Computed properties of K2PbPBr (Cmmm)

K2PbPBr was built from K2PbPCl (Cmmm; itself a randomly generated crystal) by replacing Cl by Br.

The geometry is from r2SCAN (VASP, 450 eV cutoff) under symmetry constraints. Values from PBE (VASP) and the machine-learned potential PET-OMAD-S follow a separate relaxation.

Computing times, on virtual CPUs of a shared server
Method | k-points | One run
r2SCAN (VASP) | 6×6×7 | not given
r2SCAN (GPAW) | 6×6×7 | 6.2 min on 4 CPUs
PBE (VASP) | 6×6×7 | not given
SCAN (VASP) | 6×6×7 | not given
HSE06 (PySCF) | 4×4×4 | not given
PET-OMAD-S | n/a | under 1 s on 1 CPU
One run is the wall time to compute the 5-atom cell from scratch, at fixed geometry with those k-points, plus any analysis of its bands, orbitals and charges, which differs between methods.

The formation energy's elemental references include the Br2 molecule and orthorhombic P.

The crystal is orthorhombic, Cmmm (No. 65), with a = 6.567 Å, b = 10.114 Å, c = 5.359 Å. Its sites are P 2c (0, 1/2, 1/2); Br 2a (0, 0, 0); K 4j (0, 0.1713, 1/2); Pb 2b (0, 1/2, 0).

At 0 K, PBE finds almost no stiffness against one strain.

Property | Method and value
Formation energy (eV/atom) | r2SCAN gives −0.722, PBE gives −0.588, PET-OMAD-S gives −0.564
Volume per atom (Å³) | r2SCAN gives 35.59, PBE gives 36.94, PET-OMAD-S gives 34.25
Highest TO phonon at Γ (cm⁻¹) | PET-OMAD-S gives 214

It has no band gap in r2SCAN.